Relaxed structures from a DFT study of these cases:
- a Si dangling bond (backed by three Si, a centre of the Pb family) with added F near the interface of SiO2 on Si0.75Ge0.25(110) strained to Si
- a Si dangling bond (backed by three Si, a centre of the Pb family) near the interface of SiO2 on Si0.75Ge0.25(110) strained to Si

They can include metastable forms and reference structures, such as a clean host or a free molecule. Learned potentials proposed many of the starting structures, and made any amorphous part.

A periodic cell (FGe24H6O73Si128, net moment 1 μB), relaxed in r2SCAN:
232
Lattice="10.8886 0 0 0 11.5491 0 -0.1192 0.8476 31.2664" pbc="T T T"
Si 1.485 4.099 0.528
Si 1.471 0.321 0.604
Si 7.912 2.151 0.615
Si 2.85 6.035 0.603
Si 7.953 6.07 0.633
Si 1.44 7.895 0.632
Si 2.7 9.877 0.688
Si 6.61 0.207 0.835
Si 2.874 2.204 0.753
Si 6.668 4.127 0.828
Si 6.697 8.026 0.845
Si 8.055 9.929 0.786
Si 9.472 2.193 2.437
Si -0.003 4.11 2.44
Si 10.873 0.299 2.494
Si 9.479 6.019 2.464
Si 4.025 6.048 2.607
Ge -0.005 7.951 2.553
Si 9.517 9.922 2.602
Si 3.96 9.896 2.677
Si 5.305 0.244 2.753
Si 4.016 2.183 2.769
Ge 5.382 4.118 2.797
Ge 5.379 7.995 2.794
Si 8.116 2.17 4.431
Si 1.217 0.266 4.534
Si 1.262 4.154 4.47
Si 2.651 6.045 4.474
Si 8.176 6.036 4.492
Si 6.73 0.284 4.584
Ge 2.591 2.195 4.633
Si 1.276 7.94 4.59
Ge 2.622 9.896 4.624
Ge 8.138 9.915 4.566
Si 6.833 4.119 4.653
Si 6.803 7.942 4.678
Si 4.085 6.034 6.334
Ge 9.404 2.13 6.447
Si 10.834 0.239 6.505
Ge 10.8 4.104 6.456
Si 9.479 6.082 6.459
Si 10.791 8.015 6.504
Si 9.452 9.918 6.542
Si 5.441 0.249 6.554
Ge 4.06 2.201 6.578
Si 5.452 4.137 6.554
Si 5.415 7.963 6.583
Si 4.064 9.89 6.554
Ge 2.143 6.026 7.68
Ge 8.122 6.059 8.428
Si 1.239 8.062 8.434
Ge 1.354 0.253 8.471
Si 6.777 0.261 8.491
Si 2.711 2.211 8.534
Si 8.11 2.184 8.467
Si 1.248 4.013 8.455
Si 6.766 4.107 8.5
Si 6.743 7.996 8.547
Si 2.744 9.849 8.508
Si 8.134 9.896 8.496
F 3.638 6.256 9.296
Si 9.49 2.183 10.399
Si -0.012 4.081 10.426
Ge 9.546 6.06 10.406
Si 0.021 8.015 10.442
Si 9.521 9.901 10.416
Si -0.022 11.82 10.439
Si 4.018 2.208 10.483
Ge 5.5 4.072 10.531
Si 4.045 9.848 10.492
Ge 5.407 11.812 10.454
Si 5.568 8.07 10.6
Si 4.354 6.113 10.763
Si 2.697 2.187 12.416
Si 8.176 2.17 12.356
Si 1.34 4.099 12.361
Ge 2.691 6.067 12.431
Ge 8.175 6.055 12.418
Si 1.327 8.027 12.418
Si 2.725 9.905 12.44
Ge 8.235 9.946 12.432
Si 1.357 11.808 12.369
Si 6.788 11.837 12.417
Si 6.851 4.074 12.478
Si 6.853 8.04 12.535
Si 4.078 2.175 14.327
Ge 9.561 2.209 14.285
Si 0.04 4.153 14.316
Si 9.566 6.065 14.34
Si 5.441 11.83 14.343
Si 5.455 4.072 14.368
Ge 4.136 6.072 14.394
Si 0.003 7.985 14.377
Si 5.459 8.046 14.437
Si 4.053 9.925 14.413
Si 9.542 9.889 14.417
Ge 0.072 11.792 14.387
Si 1.484 4.102 16.177
Ge 8.106 6.058 16.227
Si 2.812 2.177 16.293
Ge 8.231 2.197 16.297
Si 6.768 4.095 16.304
Si 2.751 6.038 16.314
Si 8.111 9.92 16.287
Si 6.781 11.834 16.273
Ge 1.334 7.979 16.39
Si 6.727 8.028 16.423
Si 2.741 9.926 16.406
Si 1.395 11.857 16.373
Si 0.216 4.202 18.093
Si 9.544 5.947 18.085
Si 4.142 2.187 18.246
Si 9.693 2.333 18.209
Si 4.059 5.998 18.244
Si 9.438 9.978 18.198
Si 5.479 11.803 18.231
Si 5.468 4.116 18.274
Si 10.691 7.982 18.277
Si -0.006 11.82 18.29
Si 5.321 7.951 18.389
Si 4.033 9.977 18.406
H 3.214 2.168 19.417
O 8.651 2.76 19.417
O 8.629 5.512 19.393
O 1.081 4.352 19.506
O 6.468 11.742 19.548
O 6.41 4.117 19.634
O 3.132 6.014 19.605
O 8.555 10.108 19.59
O 0.882 11.591 19.657
O 6.138 7.677 19.815
O 3.155 10.277 19.782
Si 7.99 4.136 19.971
Si 1.936 5.354 20.458
Si 7.45 10.869 20.485
Si 0.3 7.936 20.56
Si 1.804 10.655 20.609
O 1.025 6.555 21.04
O 1.107 9.262 21.034
H 9.864 7.976 21.207
Si 6.132 8.198 21.341
O 6.664 9.727 21.322
O 8.294 4.133 21.53
O 8.107 11.907 21.532
O 2.529 4.523 21.696
O 4.646 8.222 22.001
O 2.007 11.478 21.972
O 7.009 7.22 22.308
O 3.14 2.119 22.614
O 4.987 4.007 22.604
Si 3.392 3.709 22.763
Si 7.725 0.849 23.025
O 6.633 2.031 23.032
Si 8.757 4.612 22.981
O 9.213 6.174 23.04
Si 2.123 0.997 23.177
O 10.007 3.735 23.476
Si 8.121 7.287 23.502
O 0.744 1.705 23.648
Si 6.113 3.432 23.634
Si 4.461 8.346 23.609
O 8.439 8.881 23.67
O 9.066 1.287 23.783
O 7.04 11.179 23.799
O 7.404 4.384 23.865
O 3.22 9.291 23.977
Si 10.244 2.3 24.192
O 4.136 6.873 24.22
O 5.838 8.935 24.243
O 2.958 4.081 24.288
Si 7.245 9.722 24.419
O 2.711 11.789 24.485
H 0.362 9.234 24.817
O 0.79 10.092 24.792
Si 2.387 10.273 24.964
O 5.36 3.286 25.072
O 7.829 6.866 25.059
Si 3.912 3.819 25.582
O 10.144 2.537 25.799
Si 3.628 6.715 25.756
O 2.023 6.974 25.851
O 7.602 9.929 25.982
O 10.303 7.169 26.105
O 9.088 4.891 26.327
O 4.023 5.255 26.333
Si 8.825 6.487 26.284
H 6.724 0.738 26.477
O 3.258 2.704 26.532
O 2.836 10.015 26.503
O 4.389 7.871 26.579
Si 0.814 7.038 26.92
Si 9.461 3.445 26.952
Si 6.771 10.917 26.983
O 5.287 10.337 27.123
Si 4.075 9.306 27.263
O 8.112 2.814 27.602
O 8.166 7.043 27.644
O 1.356 1.317 27.78
Si 2.633 2.285 27.949
O 0.875 5.747 27.862
O 1.006 8.3 27.896
O 10.457 3.585 28.222
O 7.449 10.882 28.452
O 9.842 12.038 28.533
O 2.158 3.628 28.729
O 9.663 9.437 28.684
O 3.719 1.48 28.843
Si 0.778 4.466 28.82
O 3.879 8.942 28.828
O 7.357 4.961 28.913
Si 0.516 12.132 28.948
Si 7.432 3.361 28.97
Si 7.428 6.559 28.99
Si 0.335 9.19 29.047
O 5.91 2.843 29.053
O 5.93 7.178 29.06
O 1.09 10.623 29.113
Si 8.914 10.819 29.082
Si 4.754 7.999 29.82
Si 4.787 2.064 29.905
O 8.286 2.909 30.286
O 8.312 6.977 30.296
O 0.635 1.336 30.38
O 0.52 4.883 30.36
O 3.727 6.97 30.542
O 0.437 8.525 30.514
O 8.854 10.905 30.689
O 5.508 0.9 30.762
H 3.534 10.747 30.822
O 3.99 3.05 30.91
O 5.467 8.973 30.891
H 5.568 5.038 30.983

A periodic cell (FGe24H6O73Si128, net moment 1 μB), relaxed in r2SCAN:
232
Lattice="10.8886 0 0 0 11.5491 0 -0.1192 0.8476 31.2664" pbc="T T T"
Si 1.507 4.101 0.532
Si 1.492 0.324 0.603
Si 7.934 2.16 0.619
Si 7.969 6.078 0.623
Si 1.463 7.901 0.635
Si 2.865 6.039 0.653
Si 2.726 9.883 0.685
Si 6.633 0.215 0.841
Si 2.898 2.205 0.758
Si 6.684 4.135 0.823
Si 6.713 8.036 0.835
Si 8.076 9.936 0.794
Si 9.498 2.202 2.436
Si 0.02 4.12 2.441
Si 0.008 0.303 2.492
Si 9.497 6.027 2.453
Ge 0.018 7.952 2.551
Si 9.54 9.926 2.608
Si 4.031 6.052 2.681
Si 3.984 9.907 2.676
Si 5.343 0.248 2.767
Si 4.042 2.185 2.774
Ge 5.402 4.122 2.794
Ge 5.396 7.997 2.786
Si 8.16 2.187 4.441
Si 1.238 0.278 4.529
Si 1.286 4.161 4.471
Si 8.198 6.04 4.479
Si 6.777 0.293 4.601
Ge 2.618 2.2 4.637
Si 6.859 4.124 4.64
Si 2.668 6.049 4.565
Si 1.294 7.949 4.59
Ge 2.646 9.902 4.623
Ge 8.18 9.907 4.586
Si 6.82 7.948 4.668
Si 9.497 6.091 6.447
Si 10.853 0.254 6.5
Ge 9.448 2.177 6.465
Si 5.483 4.134 6.54
Ge 10.859 4.139 6.469
Si 4.089 6.028 6.451
Si 10.852 7.986 6.523
Si 5.462 0.259 6.551
Ge 4.075 2.21 6.586
Si 5.432 7.968 6.57
Si 4.079 9.906 6.55
Si 9.51 9.909 6.56
Ge 2.709 5.983 8.378
Ge 8.136 6.05 8.41
Si 1.324 7.981 8.441
Ge 1.347 0.263 8.461
Si 6.789 0.287 8.488
Si 2.706 2.205 8.534
Si 8.119 2.208 8.468
Si 1.319 4.078 8.453
Si 6.742 4.127 8.51
Si 6.786 8.017 8.505
Si 2.744 9.869 8.489
Si 8.16 9.915 8.485
Ge 5.411 0.306 10.446
Si 9.491 2.196 10.394
Si -0.001 4.088 10.41
Ge 9.535 6.064 10.401
Si 3.904 6.338 10.437
F 2.826 7.762 10.43
Si 0.013 8.008 10.434
Si 9.509 9.9 10.418
Si -0.027 11.813 10.439
Si 4.021 2.263 10.469
Ge 5.341 4.245 10.458
Si 5.538 8.023 10.483
Si 4.069 9.897 10.468
Si 8.126 2.212 12.322
Si 2.686 2.167 12.399
Si 1.304 4.064 12.379
Si 6.748 4.119 12.396
Ge 8.147 6.042 12.401
Si 1.3 7.995 12.447
Si 2.715 9.886 12.43
Ge 8.177 9.92 12.406
Si 1.35 11.794 12.369
Si 6.774 11.858 12.405
Ge 2.672 5.987 12.462
Si 6.784 8.005 12.459
Si 4.056 2.171 14.317
Ge 9.5 2.223 14.269
Si -0.002 4.141 14.323
Si 9.531 6.064 14.331
Si 5.423 11.825 14.335
Si 5.441 4.06 14.353
Ge 4.113 6.048 14.398
Si -0.038 7.989 14.382
Si 5.426 8.029 14.4
Si 4.031 9.923 14.402
Si 9.486 9.885 14.401
Ge 0.02 11.791 14.359
Si 1.456 4.097 16.173
Ge 8.077 6.048 16.217
Si 2.781 2.167 16.279
Ge 8.204 2.184 16.298
Si 6.744 4.082 16.294
Si 2.724 6.034 16.313
Si 8.075 9.911 16.281
Si 6.75 11.829 16.274
Si 1.353 11.853 16.35
Ge 1.301 7.976 16.387
Si 6.692 8.017 16.395
Si 2.711 9.923 16.391
Si 0.192 4.195 18.092
Si 9.517 5.94 18.076
Si 4.108 2.179 18.236
Si 9.672 2.324 18.203
Si 4.031 5.991 18.243
Si 9.41 9.969 18.189
Si 5.448 11.797 18.229
Si 5.439 4.106 18.261
Si 10.665 7.974 18.278
Si -0.031 11.809 18.28
Si 5.293 7.944 18.374
Si 4.002 9.971 18.395
H 3.179 2.164 19.407
O 8.627 2.749 19.41
O 8.599 5.502 19.381
O 1.055 4.349 19.506
O 6.438 11.739 19.547
O 6.383 4.104 19.622
O 3.116 6.002 19.612
O 8.527 10.104 19.581
O 0.861 11.579 19.646
O 6.115 7.684 19.802
O 3.13 10.26 19.777
Si 7.963 4.125 19.959
Si 1.913 5.346 20.46
Si 7.426 10.867 20.479
Si 0.275 7.928 20.56
Si 1.78 10.645 20.602
O 1.004 6.55 21.042
O 1.079 9.256 21.035
H 9.84 7.968 21.212
Si 6.114 8.197 21.331
O 6.644 9.727 21.322
O 8.272 4.127 21.519
O 8.091 11.902 21.525
O 2.502 4.511 21.698
O 4.63 8.217 21.999
O 1.988 11.47 21.965
O 6.994 7.22 22.299
O 3.13 2.108 22.611
O 4.97 4.002 22.596
Si 3.376 3.699 22.759
Si 7.714 0.847 23.018
O 6.621 2.028 23.021
Si 8.742 4.609 22.966
O 9.198 6.171 23.025
Si 2.11 0.986 23.171
O 9.993 3.732 23.463
Si 8.109 7.285 23.49
O 0.732 1.7 23.639
Si 6.102 3.429 23.621
Si 4.451 8.341 23.605
O 8.425 8.879 23.663
O 9.053 1.287 23.779
O 7.03 11.179 23.8
O 7.391 4.383 23.854
O 3.205 9.279 23.98
Si 10.234 2.299 24.182
O 4.135 6.865 24.218
O 5.824 8.936 24.242
O 2.949 4.069 24.287
Si 7.233 9.721 24.416
O 2.697 11.779 24.481
H 0.363 9.218 24.816
O 0.785 10.08 24.821
Si 2.384 10.265 24.971
O 5.356 3.281 25.063
O 7.828 6.861 25.051
Si 3.909 3.811 25.575
O 10.146 2.54 25.79
Si 3.625 6.706 25.752
O 2.021 6.967 25.846
O 7.591 9.924 25.98
O 10.302 7.166 26.105
O 9.088 4.891 26.327
O 4.018 5.245 26.329
Si 8.823 6.486 26.277
H 6.693 0.722 26.487
O 3.269 2.693 26.531
O 2.852 10.015 26.507
O 4.386 7.857 26.581
Si 9.471 3.445 26.948
Si 0.815 7.038 26.917
Si 6.768 10.902 26.995
O 5.296 10.303 27.177
Si 4.072 9.285 27.278
O 8.128 2.808 27.605
O 8.159 7.047 27.634
O 1.371 1.315 27.783
O 0.881 5.756 27.871
O 1.013 8.306 27.885
Si 2.648 2.284 27.95
O 10.472 3.588 28.216
O 7.47 10.883 28.453
O 9.86 12.037 28.537
O 2.172 3.631 28.724
O 9.68 9.434 28.697
O 3.733 1.483 28.85
Si 0.791 4.468 28.819
O 3.858 8.899 28.84
O 7.378 4.959 28.912
Si 7.45 3.36 28.972
Si 7.434 6.558 28.985
Si 0.354 9.188 29.048
Si 0.533 12.131 28.95
O 5.927 2.843 29.057
O 5.931 7.162 29.068
O 1.108 10.622 29.119
Si 8.931 10.819 29.086
Si 4.769 7.995 29.836
Si 4.804 2.067 29.909
O 8.305 2.913 30.29
O 8.324 6.984 30.285
O 0.654 1.339 30.381
O 0.544 4.881 30.364
O 0.472 8.517 30.512
O 3.781 6.976 30.623
O 8.872 10.91 30.694
O 5.525 0.907 30.773
H 3.556 10.751 30.816
O 4.008 3.058 30.911
O 5.508 9.001 30.861
H 5.592 5.033 30.971

A periodic cell (FGe24H6O73Si128, net moment 1 μB), relaxed in r2SCAN:
232
Lattice="10.8886 0 0 0 11.5491 0 -0.1192 0.8476 31.2664" pbc="T T T"
Si 1.508 4.107 0.535
Si 1.492 0.333 0.603
Si 7.933 2.167 0.622
Si 7.969 6.087 0.623
Si 1.46 7.908 0.643
Si 2.862 6.047 0.669
Si 2.722 9.889 0.689
Si 6.633 0.221 0.842
Si 2.899 2.213 0.759
Si 6.688 4.143 0.823
Si 6.714 8.045 0.83
Si 8.079 9.944 0.794
Si 9.496 2.21 2.442
Si 0.02 4.13 2.443
Si 0.006 0.313 2.489
Si 9.495 6.033 2.457
Ge 0.016 7.958 2.563
Si 9.543 9.932 2.607
Si 4.03 6.055 2.701
Si 3.983 9.91 2.677
Si 5.34 0.252 2.766
Si 4.051 2.194 2.77
Ge 5.407 4.133 2.795
Ge 5.393 8.004 2.777
Si 8.147 2.192 4.443
Si 1.255 0.293 4.514
Si 1.282 4.169 4.478
Si 8.194 6.052 4.485
Si 6.774 0.291 4.599
Ge 2.623 2.218 4.627
Si 6.854 4.134 4.648
Si 2.674 6.055 4.596
Si 1.301 7.946 4.602
Ge 2.641 9.909 4.622
Ge 8.183 9.911 4.585
Si 6.818 7.954 4.656
Si -0.016 0.268 6.471
Si 5.457 0.264 6.548
Ge 9.441 2.158 6.454
Si 5.466 4.143 6.546
Ge 10.828 4.135 6.456
Si 4.089 6.048 6.497
Si 9.482 6.089 6.458
Si 10.862 7.976 6.536
Si 4.079 9.907 6.548
Si 9.559 9.915 6.527
Ge 4.069 2.21 6.583
Si 5.438 7.989 6.561
Si 1.276 4.064 8.445
Ge 2.634 6.006 8.399
Ge 8.112 6.083 8.429
Si 6.853 8.111 8.44
Si 8.23 9.976 8.448
Ge 1.337 0.261 8.455
Si 6.794 0.278 8.477
Si 2.69 2.21 8.523
Si 8.119 2.209 8.461
Si 6.758 4.113 8.49
Si 1.322 7.992 8.473
Si 2.73 9.866 8.483
F 5.037 6.798 10.347
Si -0.024 0.283 10.439
Si 9.479 2.19 10.394
Si -0.021 4.084 10.41
Si 3.754 5.59 10.424
Ge 9.537 6.067 10.4
Si 0.011 8.022 10.432
Si 9.527 9.919 10.414
Ge 5.419 11.761 10.44
Si 3.975 2.092 10.465
Ge 5.417 3.934 10.461
Si 5.751 8.413 10.479
Si 3.986 9.873 10.469
Si 8.128 2.199 12.328
Si 2.671 2.178 12.408
Si 1.278 4.073 12.377
Si 6.768 4.095 12.419
Ge 2.617 6.046 12.426
Ge 8.126 6.062 12.382
Si 1.288 8.023 12.412
Si 2.699 9.895 12.436
Ge 8.236 9.955 12.432
Si 1.337 11.802 12.376
Si 6.777 11.834 12.406
Si 6.828 8.064 12.511
Si 4.054 2.168 14.317
Ge 9.499 2.201 14.278
Si -0.024 4.133 14.33
Si 5.424 4.067 14.345
Ge 4.114 6.067 14.348
Si 9.518 6.055 14.316
Si 5.42 11.825 14.331
Si -0.031 7.973 14.37
Si 5.431 8.046 14.41
Si 4.03 9.923 14.403
Si 9.528 9.883 14.428
Ge 0.036 11.794 14.386
Si 1.455 4.099 16.164
Ge 8.078 6.055 16.213
Si 2.787 2.175 16.282
Ge 8.188 2.184 16.294
Si 6.739 4.091 16.283
Si 2.735 6.032 16.279
Si 8.079 9.91 16.281
Si 6.745 11.82 16.27
Ge 1.31 7.966 16.375
Si 6.691 8.02 16.406
Si 2.71 9.922 16.391
Si 1.367 11.859 16.365
Si 0.192 4.198 18.083
Si 9.522 5.943 18.068
Si 4.117 2.182 18.235
Si 9.666 2.329 18.194
Si 4.033 5.99 18.22
Si 9.414 9.969 18.187
Si 5.447 11.792 18.227
Si 5.442 4.111 18.257
Si 10.671 7.976 18.265
Si -0.033 11.814 18.281
Si 5.292 7.944 18.378
Si 4 9.967 18.396
H 3.187 2.169 19.406
O 8.631 2.758 19.406
O 8.603 5.511 19.374
O 1.045 4.338 19.506
O 6.444 11.733 19.54
O 6.388 4.114 19.615
O 3.096 6.001 19.575
O 8.536 10.101 19.583
O 0.85 11.585 19.653
O 6.107 7.675 19.807
O 3.118 10.261 19.772
Si 7.967 4.135 19.954
Si 1.91 5.343 20.445
Si 0.276 7.926 20.549
Si 7.431 10.864 20.476
Si 1.772 10.647 20.603
O 1.006 6.549 21.031
O 1.071 9.256 21.033
H 9.837 7.958 21.191
Si 6.112 8.196 21.333
O 6.648 9.724 21.317
O 8.274 4.138 21.515
O 8.092 11.902 21.522
O 2.516 4.517 21.681
O 4.629 8.224 22
O 1.986 11.468 21.967
O 6.991 7.22 22.304
O 3.127 2.111 22.602
O 4.973 4.002 22.589
Si 3.378 3.702 22.748
Si 7.715 0.848 23.015
O 6.624 2.03 23.017
Si 8.744 4.614 22.964
O 9.199 6.176 23.027
Si 2.11 0.989 23.169
O 9.993 3.735 23.459
Si 8.108 7.287 23.493
O 0.733 1.703 23.639
Si 6.103 3.431 23.617
Si 4.448 8.346 23.607
O 8.423 8.881 23.665
O 9.054 1.289 23.776
O 7.03 11.182 23.797
O 7.392 4.386 23.85
O 3.203 9.285 23.981
Si 10.235 2.302 24.181
O 4.131 6.871 24.217
O 5.822 8.941 24.244
O 2.95 4.072 24.276
Si 7.232 9.725 24.417
O 2.701 11.785 24.481
H 0.365 9.227 24.819
O 0.786 10.089 24.826
Si 2.386 10.272 24.974
O 5.355 3.285 25.057
O 7.826 6.863 25.053
Si 3.907 3.814 25.567
O 10.145 2.545 25.788
Si 3.621 6.71 25.751
O 2.017 6.975 25.846
O 7.588 9.93 25.981
O 10.299 7.172 26.109
O 9.088 4.895 26.33
O 4.012 5.247 26.323
Si 8.821 6.49 26.28
H 6.678 0.723 26.485
O 3.267 2.696 26.522
O 2.855 10.02 26.509
O 4.385 7.859 26.58
Si 9.472 3.449 26.949
Si 0.812 7.044 26.92
Si 6.765 10.906 26.998
O 5.298 10.298 27.19
Si 4.07 9.283 27.283
O 8.13 2.811 27.608
O 8.153 7.052 27.635
O 1.376 1.316 27.78
Si 2.651 2.288 27.945
O 0.882 5.759 27.87
O 1.011 8.309 27.892
O 10.475 3.591 28.216
O 7.473 10.896 28.452
O 9.864 12.043 28.536
O 2.176 3.634 28.719
O 9.68 9.441 28.701
O 3.739 1.49 28.843
Si 0.795 4.471 28.818
O 3.851 8.891 28.842
O 7.385 4.963 28.916
Si 0.538 12.136 28.95
Si 7.454 3.363 28.975
Si 7.433 6.562 28.988
O 5.93 2.85 29.058
O 5.926 7.159 29.073
Si 0.354 9.193 29.054
O 1.109 10.627 29.123
Si 8.934 10.828 29.086
Si 4.769 7.998 29.842
Si 4.805 2.074 29.907
O 8.306 2.915 30.293
O 8.325 6.993 30.285
O 0.66 1.348 30.377
O 0.55 4.886 30.363
O 0.47 8.525 30.52
O 3.789 6.987 30.648
O 8.873 10.921 30.694
O 5.525 0.915 30.773
O 5.517 9.016 30.85
H 3.553 10.752 30.82
O 4.005 3.064 30.907
H 5.591 5.039 30.975

A periodic cell (FGe24H6O73Si128, charge -1), relaxed in r2SCAN:
232
Lattice="10.8886 0 0 0 11.5491 0 -0.1192 0.8476 31.2664" pbc="T T T"
Si 1.486 4.103 0.539
Si 1.476 0.322 0.614
Si 7.917 2.152 0.625
Si 2.859 6.035 0.611
Si 7.96 6.07 0.643
Si 1.443 7.892 0.641
Si 2.702 9.875 0.697
Si 6.613 0.209 0.842
Si 2.876 2.208 0.761
Si 6.673 4.128 0.838
Si 8.057 9.929 0.797
Si 6.701 8.025 0.856
Si 9.478 2.192 2.442
Si 0.005 4.11 2.45
Si -0.008 0.301 2.5
Si 9.487 6.02 2.472
Si 4.02 6.048 2.619
Ge 0.004 7.953 2.562
Si 9.525 9.924 2.606
Si 3.96 9.894 2.686
Si 5.301 0.244 2.754
Si 4.017 2.186 2.775
Ge 5.382 4.122 2.803
Ge 5.379 7.991 2.801
Si 8.113 2.161 4.429
Si 1.222 0.267 4.542
Si 1.264 4.163 4.486
Si 2.667 6.045 4.514
Si 8.178 6.034 4.501
Si 6.725 0.281 4.583
Ge 2.591 2.2 4.639
Si 1.278 7.93 4.606
Ge 2.619 9.891 4.63
Ge 8.138 9.92 4.562
Si 6.84 4.113 4.654
Si 6.813 7.946 4.678
Ge 9.396 2.129 6.444
Si 4.114 6.041 6.373
Si 10.826 0.239 6.506
Ge 10.802 4.097 6.471
Si 9.491 6.081 6.461
Si 10.797 8.016 6.521
Si 9.452 9.915 6.538
Si 5.436 0.249 6.556
Ge 4.064 2.211 6.587
Si 5.467 4.144 6.555
Si 5.432 7.965 6.583
Si 4.066 9.886 6.562
Ge 1.996 6.034 7.437
Ge 8.127 6.056 8.423
Si 1.257 8.044 8.44
Ge 1.359 0.256 8.463
Si 6.777 0.258 8.492
Si 2.696 2.225 8.536
Si 8.11 2.176 8.468
Si 1.269 4.045 8.458
Si 6.775 4.102 8.5
Si 6.755 7.998 8.545
Si 2.729 9.844 8.512
Si 8.139 9.898 8.497
F 3.523 6.225 9.338
Si 9.494 2.186 10.396
Si 0.002 4.074 10.416
Ge 9.561 6.06 10.4
Si 0.036 8.021 10.435
Si 9.53 9.899 10.414
Si -0.02 11.824 10.431
Si 4.018 2.21 10.476
Ge 5.493 4.08 10.521
Si 4.04 9.85 10.484
Ge 5.402 11.811 10.451
Si 5.553 8.062 10.581
Si 4.323 6.112 10.735
Si 8.169 2.171 12.346
Si 2.698 2.19 12.411
Si 1.34 4.102 12.359
Ge 2.697 6.067 12.442
Ge 8.174 6.055 12.404
Si 1.327 8.024 12.418
Si 2.723 9.902 12.435
Ge 8.226 9.94 12.418
Si 1.36 11.81 12.361
Si 6.784 11.837 12.415
Si 6.846 4.078 12.468
Si 6.841 8.033 12.519
Si 4.077 2.176 14.324
Ge 9.557 2.211 14.275
Si 0.038 4.154 14.31
Si 9.56 6.064 14.332
Si 5.438 11.83 14.34
Si 5.455 4.072 14.363
Ge 4.136 6.072 14.401
Si -0.001 7.983 14.372
Si 5.459 8.046 14.431
Si 4.051 9.925 14.408
Si 9.535 9.886 14.405
Ge 0.067 11.79 14.375
Si 1.479 4.101 16.174
Ge 8.104 6.059 16.222
Si 2.807 2.176 16.288
Ge 8.231 2.197 16.291
Si 6.767 4.093 16.299
Si 2.749 6.037 16.317
Si 8.111 9.92 16.282
Si 6.78 11.834 16.27
Ge 1.33 7.977 16.387
Si 6.725 8.03 16.418
Si 2.738 9.924 16.402
Si 1.389 11.855 16.364
Si 0.213 4.202 18.09
Si 9.54 5.946 18.081
Si 4.139 2.186 18.239
Si 9.691 2.332 18.203
Si 4.058 5.996 18.243
Si 9.436 9.98 18.192
Si 5.477 11.802 18.225
Si 5.468 4.114 18.266
Si 10.687 7.982 18.273
Si -0.006 11.82 18.282
Si 5.319 7.951 18.382
Si 4.03 9.977 18.4
H 3.218 2.169 19.417
O 8.654 2.756 19.419
O 8.63 5.509 19.396
O 1.077 4.355 19.508
O 6.408 4.113 19.631
O 3.141 6.007 19.614
O 8.553 10.112 19.588
O 6.458 11.741 19.553
O 0.88 11.594 19.655
O 6.135 7.678 19.814
O 3.156 10.278 19.783
Si 7.988 4.131 19.965
Si 1.934 5.355 20.456
Si 7.447 10.869 20.481
Si 0.298 7.938 20.552
Si 1.801 10.656 20.602
O 1.027 6.56 21.038
O 1.103 9.264 21.031
H 9.867 7.977 21.212
Si 6.131 8.198 21.337
O 6.668 9.726 21.325
O 8.284 4.128 21.529
O 8.103 11.908 21.531
O 2.517 4.523 21.701
O 4.647 8.224 22.003
O 2.002 11.477 21.971
O 7.006 7.218 22.309
O 3.133 2.119 22.617
O 4.979 4.005 22.604
Si 3.383 3.71 22.763
Si 7.719 0.848 23.023
O 6.625 2.028 23.034
Si 8.75 4.609 22.976
O 9.208 6.17 23.037
Si 2.115 0.995 23.175
O 10 3.732 23.474
Si 8.12 7.285 23.5
O 0.735 1.702 23.647
Si 6.106 3.431 23.633
Si 4.463 8.346 23.609
O 8.44 8.879 23.666
O 9.057 1.287 23.786
O 7.036 11.176 23.798
O 7.398 4.382 23.863
O 3.224 9.294 23.979
Si 10.237 2.299 24.194
O 4.134 6.873 24.22
O 5.84 8.931 24.245
O 2.953 4.081 24.29
Si 7.247 9.72 24.418
O 2.704 11.789 24.484
H 0.365 9.228 24.836
O 0.792 10.086 24.796
Si 2.389 10.272 24.967
O 5.355 3.286 25.071
O 7.831 6.865 25.058
Si 3.907 3.818 25.584
O 10.14 2.538 25.799
Si 3.625 6.716 25.756
O 2.021 6.975 25.849
O 7.612 9.928 25.978
O 10.303 7.168 26.104
O 9.088 4.891 26.325
O 4.02 5.256 26.332
Si 8.825 6.487 26.287
H 6.736 0.735 26.474
O 3.255 2.702 26.53
O 2.842 10.019 26.504
O 4.387 7.873 26.575
Si 0.813 7.039 26.923
Si 9.46 3.446 26.957
Si 6.781 10.915 26.982
O 5.295 10.335 27.107
Si 4.082 9.308 27.265
O 8.113 2.814 27.605
O 8.166 7.046 27.645
O 1.356 1.318 27.783
O 0.874 5.748 27.861
O 1.007 8.305 27.891
Si 2.635 2.286 27.953
O 10.461 3.589 28.221
O 7.455 10.877 28.449
O 9.845 12.036 28.535
O 2.162 3.633 28.723
O 9.669 9.437 28.686
O 3.724 1.483 28.84
Si 0.78 4.469 28.826
O 3.891 8.948 28.827
O 7.36 4.963 28.901
O 5.908 2.848 29.049
Si 7.432 3.363 28.976
Si 7.429 6.56 28.995
Si 0.519 12.133 28.955
O 5.93 7.178 29.054
Si 0.34 9.19 29.052
O 1.095 10.623 29.107
Si 8.918 10.818 29.088
Si 4.758 7.999 29.825
Si 4.79 2.068 29.91
O 8.286 2.912 30.288
O 8.312 6.977 30.297
O 0.64 1.336 30.383
O 0.525 4.886 30.361
O 3.723 6.973 30.533
O 0.447 8.522 30.512
O 8.853 10.905 30.691
O 5.515 0.904 30.759
H 3.533 10.747 30.828
O 3.987 3.054 30.907
O 5.478 8.971 30.89
H 5.584 5.038 30.982
